Relaxed surfaces of CaNb2O6 (C2/m)

Miller indices refer to the conventional cell with roughly a = 10.1 Å, b = 3.8 Å, c = 7.2 Å, beta = 119.0°. A slab's termination, or an adsorbate's site, needn't be the most stable one. Unless it was free, the lattice is the bulk crystal's, which may come from another functional.

A (10-1) slab (3 Ca, 6 Nb and 18 O atoms), relaxed in r2SCAN:
27
Lattice="3.8162 0 0 0 9.4374 0 0 0 24.2545" pbc="T T F"
O 0 1.651 7.525
O 1.908 8.984 7.741
O 0 4.453 8.346
Nb 0 9.079 8.294
Ca 1.908 5.934 8.786
O 0 7.279 8.757
Nb 0 2.747 8.964
O 1.908 2.744 9.567
O 0 0.528 9.877
O 1.908 5.292 10.969
O 0 3.13 11.18
Nb 1.908 3.128 11.739
O 1.908 7.991 11.861
Ca 0 0 12.127
O 1.908 1.446 12.394
Nb 1.908 6.309 12.516
O 0 6.308 13.075
O 1.908 4.145 13.285
O 0 8.909 14.378
O 1.908 6.693 14.688
Nb 0 6.69 15.29
O 0 2.158 15.498
Ca 1.908 3.504 15.469
O 0 4.984 15.908
Nb 0 0.358 15.96
O 1.908 0.453 16.513
O 0 7.787 16.729
